Relaxed structures: Rh(001) on MoN(10−10) (δ-MoN structure)

The metal film is strained to fit the substrate, and the learned potential PET-MAD placed it. DFT then relaxed the substrate's upper half and the film's two nearest planes, with the rest of the film rigid.

The substrate's slab alone (32 Mo and 32 N atoms), relaxed in r2SCAN+rVV10:
64
Lattice="-5.7234 5.6299 0 -5.7234 -5.6299 0 0 0 27.2355" pbc="T T F"
N -7.148 -1.434 5.5
N -7.148 4.196 5.5
N -4.287 -1.444 5.59
N -7.145 1.383 5.604
N -1.422 1.383 5.604
N -4.287 4.186 5.59
Mo -8.536 -2.805 6.243
Mo -8.539 -0.052 6.24
Mo -5.752 -0.058 6.238
Mo -2.816 -0.052 6.24
Mo -8.536 2.825 6.243
Mo -5.752 5.572 6.238
Mo -5.762 -2.807 6.262
Mo -5.762 2.823 6.262
N -10.011 1.391 6.772
N -4.288 1.391 6.772
N -8.572 -1.468 7.829
N -2.849 -1.468 7.829
N -5.728 -1.382 7.83
N -5.728 4.248 7.83
Mo -4.334 -2.847 8.55
Mo -9.959 0.009 8.526
Mo -4.236 0.009 8.526
Mo -4.334 2.783 8.55
Mo -7.099 -2.837 8.59
Mo -7.216 0.021 8.553
Mo -1.493 0.021 8.553
Mo -7.099 2.792 8.59
N -5.723 -4.354 9.42
N -5.723 1.276 9.42
N -8.585 1.454 9.421
N -2.862 1.454 9.421
N -10.007 -1.398 10.233
N -4.283 -1.397 10.233
N -7.152 -1.392 10.27
N -1.429 -1.392 10.27
Mo -8.59 -2.795 11.129
Mo -5.706 -2.826 11.071
Mo -2.867 -2.795 11.129
Mo -5.711 -0.056 11.135
Mo -5.706 2.804 11.071
Mo -5.711 5.574 11.135
Mo -8.59 -0.028 11.152
Mo -2.866 -0.028 11.152
N -7.142 -4.224 11.838
N -4.298 -4.223 11.846
N -7.142 1.406 11.838
N -4.298 1.407 11.846
N -8.582 -1.393 12.909
N -2.858 -1.393 12.909
Mo -7.112 -2.836 13.41
Mo -4.329 -2.833 13.422
Mo -10.057 0.045 13.438
Mo -4.334 0.045 13.438
Mo -7.11 0.051 13.436
Mo -1.387 0.051 13.436
Mo -7.112 2.794 13.41
Mo -4.329 2.797 13.422
N -5.722 -1.399 14.06
N -2.857 1.45 14.083
N -8.58 1.45 14.083
N -5.722 4.231 14.06
N -5.722 -4.21 14.177
N -5.721 1.42 14.177

The strained film alone (36 Rh atoms), relaxed in r2SCAN+rVV10:
36
Lattice="-5.7234 5.6299 0 -5.7234 -5.6299 0 0 0 27.2355" pbc="T T F"
Rh -5.096 -4.745 16.371
Rh -7.004 -2.868 16.371
Rh -3.189 -2.868 16.371
Rh -8.912 -0.992 16.371
Rh -5.096 -0.992 16.371
Rh -1.281 -0.992 16.371
Rh -7.004 0.885 16.371
Rh -3.189 0.885 16.371
Rh -5.096 2.761 16.371
Rh -5.099 -2.869 18.203
Rh -7.007 -0.992 18.203
Rh -3.191 -0.992 18.203
Rh -8.915 0.885 18.203
Rh -5.099 0.885 18.203
Rh -1.283 0.885 18.203
Rh -7.007 2.761 18.203
Rh -3.191 2.761 18.203
Rh -5.099 4.638 18.203
Rh -5.1 -4.745 20.1
Rh -7.007 -2.868 20.1
Rh -3.192 -2.868 20.1
Rh -8.915 -0.992 20.1
Rh -5.1 -0.992 20.1
Rh -1.284 -0.992 20.1
Rh -7.007 0.885 20.1
Rh -3.192 0.885 20.1
Rh -5.1 2.761 20.1
Rh -5.099 -2.868 21.994
Rh -7.007 -0.992 21.994
Rh -3.192 -0.992 21.994
Rh -8.915 0.885 21.994
Rh -5.099 0.885 21.994
Rh -1.284 0.885 21.994
Rh -7.007 2.761 21.994
Rh -3.192 2.761 21.994
Rh -5.1 4.638 21.994
